Relaxed surfaces of Ti5Si4 (P41212)

Miller indices refer to the conventional cell with roughly a = 6.7 Å, c = 12.2 Å. A slab's termination, or an adsorbate's site, needn't be the most stable one. Unless it was free, the lattice is the bulk crystal's, which may come from another functional.

A (110) slab with Si10Ti beyond the crystal's formula (Si54Ti56), relaxed in r2SCAN:
110
Lattice="9.4532 0 0 0 12.1566 0 0 0 28.8797" pbc="T T F"
Si 1.6 2.997 7.755
Si 6.384 5.026 7.76
Si 3.043 7.096 7.781
Si 7.914 9.177 7.833
Ti 3.944 4.667 8.002
Ti 5.473 7.407 8.024
Ti 0.605 7.691 8.067
Si 8.632 4.372 8.223
Si 1.604 5.324 8.619
Si 7.767 6.844 8.698
Si 5.828 9.923 8.711
Si 8.915 1.926 8.811
Si 3.643 2.235 8.772
Si 0.497 10.207 8.832
Ti 4.742 0.012 8.997
Ti 6.303 2.638 9.149
Ti 3.121 9.459 9.121
Ti 1.629 0.576 9.229
Ti 7.8 11.659 9.24
Si 4.347 3.987 10.41
Ti 9.428 6.053 10.399
Si 5.068 8.157 10.404
Si 1.146 8.366 10.43
Ti 1.662 3.375 10.52
Si 8.255 3.776 10.489
Ti 6.317 5.698 10.548
Ti 3.086 6.47 10.53
Ti 7.861 8.828 10.537
Si 6.336 0.743 10.909
Si 3.12 11.418 10.855
Ti 4.028 1.603 11.319
Ti 5.435 10.542 11.286
Ti 8.739 1.474 11.366
Ti 0.728 10.697 11.373
Si 1.654 0.948 11.833
Si 7.809 11.224 11.839
Ti 6.325 3.045 12.077
Ti 3.114 9.122 12.052
Si 1.629 5.15 12.403
Si 7.819 7.024 12.4
Ti 4.032 4.533 12.801
Ti 8.723 4.606 12.776
Ti 0.731 7.573 12.762
Ti 5.416 7.637 12.794
Si 6.358 5.307 13.288
Si 3.089 6.864 13.278
Ti 0.007 0.009 13.708
Ti 6.363 0.399 13.703
Si 4.404 2.104 13.713
Si 8.246 2.274 13.708
Ti 1.604 2.677 13.741
Ti 7.853 9.492 13.735
Si 1.218 9.898 13.702
Si 5.043 10.066 13.694
Ti 3.091 11.779 13.699
Ti 6.327 3.413 15.145
Ti 3.123 8.755 15.139
Si 3.508 3.819 15.178
Si 9.137 3.988 15.186
Ti 1.635 5.701 15.181
Ti 4.719 6.087 15.171
Ti 7.817 6.477 15.177
Si 0.323 8.182 15.167
Si 5.934 8.353 15.172
Si 1.637 0.786 15.602
Si 7.822 11.385 15.592
Ti 3.996 1.494 16.117
Ti 8.763 1.559 16.086
Ti 0.694 10.612 16.079
Ti 5.457 10.685 16.103
Si 6.361 0.945 16.48
Si 3.098 11.228 16.476
Ti 1.613 3.043 16.828
Ti 7.854 9.123 16.803
Si 6.37 5.145 17.041
Si 3.073 7.026 17.047
Ti 3.998 4.619 17.506
Ti 5.441 7.552 17.514
Ti 8.745 4.463 17.594
Ti 0.698 7.682 17.56
Si 1.606 5.34 18.024
Si 7.844 6.821 17.97
Ti 1.64 0.392 18.349
Ti 6.319 2.749 18.343
Ti 7.863 11.777 18.332
Si 3.581 2.288 18.45
Ti 3.065 9.453 18.359
Si 5.925 9.854 18.391
Si 9.112 2.079 18.476
Si 0.379 10.065 18.47
Ti 4.751 12.131 18.481
Ti 6.38 5.581 19.639
Ti 3.098 6.654 19.65
Ti 7.877 8.716 19.73
Ti 1.606 3.381 19.759
Ti 9.438 6.091 19.883
Si 4.229 4.128 20.048
Si 5.265 8.004 20.069
Si 1.083 8.314 20.108
Si 6.413 0.766 20.182
Si 8.352 3.845 20.169
Si 3.123 11.403 20.261
Si 5.548 10.45 20.657
Ti 4.122 1.613 20.813
Ti 8.706 1.329 20.856
Ti 0.783 10.745 20.878
Si 6.266 3.098 21.047
Si 1.684 1.018 21.099
Si 3.127 9.075 21.124
Si 7.796 11.105 21.12

A (110) slab with Ti2 beyond the crystal's formula (Si48Ti62), relaxed in r2SCAN:
110
Lattice="9.4532 0 0 0 12.1566 0 0 0 30.311" pbc="T T F"
Ti 1.535 2.683 7.803
Si 3.596 3.858 8.605
Si 8.995 4.048 8.631
Si 5.881 8.32 8.63
Si 0.522 8.068 8.666
Ti 4.751 6.092 8.908
Ti 6.338 3.49 9.124
Ti 1.599 5.636 9.12
Ti 7.849 6.473 9.105
Ti 3.14 8.669 9.125
Si 1.648 0.683 9.233
Si 7.856 11.444 9.348
Ti 8.818 1.617 9.602
Ti 0.703 10.479 9.613
Ti 3.968 1.579 9.719
Ti 5.483 10.58 9.726
Si 6.371 0.97 10.045
Si 3.105 11.182 10.073
Ti 7.835 9.103 10.326
Ti 1.617 3.048 10.434
Si 6.346 5.225 10.857
Si 3.119 6.931 10.852
Ti 4.004 4.546 11.099
Ti 5.465 7.618 11.106
Ti 8.772 4.562 11.154
Ti 0.692 7.608 11.155
Si 1.636 5.278 11.721
Si 7.828 6.9 11.715
Ti 4.733 0.001 12.001
Ti 1.642 0.372 12.028
Si 9.13 2.095 12.03
Si 0.292 10.053 12.025
Si 3.51 2.252 12.06
Ti 6.341 2.668 12.07
Ti 3.116 9.483 12.068
Si 5.976 9.904 12.054
Ti 7.809 11.802 12.071
Ti 1.601 3.4 13.517
Si 8.242 3.817 13.525
Si 4.423 3.98 13.513
Si 5.04 8.185 13.513
Si 1.214 8.35 13.522
Ti 6.37 5.702 13.583
Ti 0.002 6.084 13.573
Ti 3.089 6.465 13.585
Ti 7.846 8.755 13.552
Si 6.348 0.776 13.932
Si 3.097 11.39 13.916
Ti 4.036 1.561 14.428
Ti 5.415 10.602 14.425
Ti 0.725 10.678 14.444
Ti 8.722 1.487 14.454
Si 1.642 0.945 14.823
Si 7.807 11.216 14.838
Ti 6.338 3.046 15.157
Ti 3.115 9.125 15.154
Si 1.646 5.138 15.473
Si 7.811 7.023 15.488
Ti 4.038 4.524 15.886
Ti 8.728 4.6 15.867
Ti 0.731 7.565 15.857
Ti 5.417 7.639 15.883
Si 6.356 5.312 16.395
Si 3.105 6.854 16.379
Ti 9.451 0.006 16.738
Ti 6.364 0.386 16.726
Ti 3.083 11.781 16.728
Si 4.413 2.107 16.798
Si 8.239 2.272 16.788
Ti 1.607 2.677 16.759
Ti 7.852 9.479 16.794
Si 1.212 9.895 16.786
Si 5.03 10.058 16.798
Ti 6.337 3.404 18.243
Ti 1.644 5.724 18.24
Ti 3.112 8.746 18.241
Si 3.477 3.826 18.257
Si 9.161 3.974 18.286
Ti 4.72 6.079 18.31
Ti 7.812 6.451 18.282
Si 0.323 8.173 18.281
Si 5.943 8.331 18.251
Si 1.625 0.822 18.596
Si 7.817 11.356 18.59
Ti 3.989 1.54 19.205
Ti 8.761 1.53 19.156
Ti 0.681 10.641 19.157
Ti 5.449 10.624 19.212
Si 6.334 0.853 19.459
Si 3.107 11.303 19.454
Ti 7.837 9.126 19.877
Ti 1.618 3.025 19.985
Si 6.348 5.104 20.238
Si 3.082 7.048 20.266
Ti 3.97 4.502 20.585
Ti 5.486 7.657 20.592
Ti 8.75 4.4 20.698
Ti 0.636 7.695 20.709
Si 1.597 5.365 20.963
Si 7.805 6.761 21.078
Ti 1.604 0.395 21.206
Ti 6.313 2.591 21.186
Ti 3.115 9.568 21.187
Ti 7.854 11.715 21.191
Ti 4.702 0.014 21.403
Si 8.932 1.99 21.645
Si 3.572 2.242 21.681
Si 5.857 9.936 21.706
Si 0.458 10.126 21.68
Ti 7.918 8.762 22.508

A (110) slab with Si12Ti3 beyond the crystal's formula (Si40Ti38), relaxed in r2SCAN:
78
Lattice="9.4532 0 0 0 12.1566 0 0 0 24.7455" pbc="T T F"
Si 6.948 0.966 7.762
Si 2.505 11.191 7.762
Si 1.507 2.995 8.109
Si 6.386 5.03 8.091
Si 3.067 7.127 8.091
Si 7.946 9.161 8.109
Ti 8.827 4.525 8.345
Ti 3.981 4.72 8.306
Ti 5.472 7.436 8.306
Ti 0.627 7.632 8.345
Si 1.664 5.348 8.95
Si 7.789 6.808 8.95
Si 8.862 1.949 9.062
Si 3.572 2.281 9.095
Si 5.881 9.875 9.095
Si 0.591 10.207 9.062
Ti 4.727 0 9.161
Ti 6.257 2.709 9.39
Ti 3.196 9.447 9.39
Ti 1.601 0.542 9.491
Ti 7.852 11.614 9.491
Si 8.276 3.794 10.718
Si 4.333 4.021 10.727
Si 5.121 8.135 10.727
Si 1.178 8.363 10.718
Ti 1.587 3.386 10.817
Ti 6.357 5.696 10.841
Ti 0 6.078 10.765
Ti 3.096 6.461 10.841
Ti 7.866 8.771 10.817
Si 6.32 0.743 11.182
Si 3.133 11.413 11.182
Ti 4.006 1.606 11.598
Ti 5.447 10.55 11.598
Ti 8.706 1.49 11.659
Ti 0.747 10.667 11.659
Si 1.621 0.935 12.074
Si 7.833 11.221 12.074
Ti 6.316 3.039 12.373
Ti 3.137 9.117 12.373
Si 1.621 5.143 12.671
Si 7.833 7.014 12.671
Ti 4.006 4.472 13.147
Ti 8.706 4.588 13.086
Ti 0.747 7.568 13.086
Ti 5.447 7.684 13.147
Si 6.32 5.335 13.563
Si 3.133 6.821 13.563
Ti 6.357 0.383 13.905
Ti 1.587 2.692 13.929
Ti 7.866 9.464 13.929
Ti 3.096 11.774 13.905
Ti 0 0 13.98
Si 4.333 2.057 14.018
Si 8.276 2.285 14.028
Si 1.178 9.872 14.028
Si 5.121 10.099 14.018
Ti 1.601 5.536 15.255
Ti 7.852 6.62 15.255
Ti 6.257 3.369 15.356
Ti 3.196 8.788 15.356
Ti 4.727 6.078 15.585
Si 3.572 3.797 15.65
Si 8.862 4.129 15.683
Si 0.591 8.028 15.683
Si 5.881 8.36 15.65
Si 1.664 0.73 15.795
Si 7.789 11.426 15.795
Ti 3.981 1.358 16.44
Ti 8.827 1.553 16.4
Ti 0.627 10.603 16.4
Ti 5.472 10.799 16.44
Si 1.507 3.083 16.637
Si 7.946 9.074 16.637
Si 6.386 1.049 16.655
Si 3.067 11.108 16.655
Si 6.948 5.113 16.983
Si 2.505 7.044 16.983

A (110) slab with Si2Ti5 beyond the crystal's formula (Si38Ti50), relaxed in r2SCAN:
88
Lattice="9.4532 0 0 0 12.1566 0 0 0 25.6418" pbc="T T F"
Si 5.825 9.842 7.238
Si 0.539 10.239 7.223
Si 3.506 2.298 7.263
Ti 4.694 0 7.412
Ti 1.712 0.481 7.726
Ti 6.154 2.5 7.687
Ti 3.151 9.734 7.668
Ti 7.739 11.417 7.738
Si 8.259 3.803 8.578
Si 4.292 4.091 8.636
Si 5.105 8.063 8.634
Si 1.188 8.314 8.587
Ti 9.447 6.056 8.857
Ti 7.865 8.856 8.924
Ti 1.626 3.336 9.014
Ti 6.351 5.615 9.087
Ti 3.075 6.51 9.092
Si 6.301 0.675 9.34
Si 3.17 11.461 9.424
Ti 8.701 1.489 9.656
Ti 4.001 1.662 9.745
Ti 5.464 10.473 9.744
Ti 0.738 10.671 9.754
Si 1.612 0.962 10.24
Si 7.826 11.21 10.277
Ti 6.326 3.046 10.427
Ti 3.118 9.102 10.438
Si 7.826 7.01 10.737
Si 1.601 5.173 10.772
Ti 8.689 4.565 11.058
Ti 0.735 7.617 11.063
Ti 4.014 4.517 11.158
Ti 5.424 7.647 11.164
Si 6.343 5.302 11.681
Si 3.093 6.865 11.684
Si 8.242 2.253 12.048
Ti 0.006 0.004 12.096
Ti 6.368 0.386 12.115
Si 4.41 2.102 12.127
Ti 1.599 2.692 12.112
Ti 7.851 9.469 12.136
Si 1.231 9.902 12.085
Si 5.046 10.055 12.138
Ti 3.09 11.78 12.12
Ti 6.329 3.39 13.506
Si 9.134 3.976 13.504
Ti 1.636 5.702 13.522
Ti 4.721 6.082 13.546
Ti 7.812 6.464 13.527
Si 0.317 8.18 13.515
Ti 3.127 8.77 13.53
Si 3.495 3.824 13.557
Si 5.938 8.332 13.594
Si 1.634 0.787 13.958
Si 7.837 11.38 13.961
Ti 8.756 1.569 14.478
Ti 0.712 10.596 14.484
Ti 3.991 1.539 14.579
Ti 5.491 10.643 14.583
Si 6.354 0.932 14.905
Si 3.126 11.252 14.87
Ti 1.609 3.024 15.204
Ti 7.854 9.124 15.215
Si 6.353 5.132 15.364
Si 3.115 7.04 15.402
Ti 8.716 4.395 15.897
Ti 3.988 4.593 15.888
Ti 0.725 7.74 15.897
Ti 5.478 7.567 15.985
Si 1.557 5.383 16.217
Si 7.879 6.754 16.302
Ti 1.651 0.432 16.55
Ti 3.1 9.414 16.627
Ti 7.829 11.693 16.555
Ti 6.315 2.777 16.718
Ti 4.733 12.135 16.785
Si 9.075 1.985 17.007
Si 0.435 10.169 17.006
Si 3.538 2.235 17.055
Si 5.921 9.881 17.064
Ti 6.441 5.339 17.904
Ti 3.015 6.56 17.915
Ti 1.575 3.655 17.973
Ti 8.026 8.579 17.955
Ti 0.033 6.078 18.23
Si 8.355 3.764 18.404
Si 4.188 4.161 18.418
Si 1.22 8.377 18.379
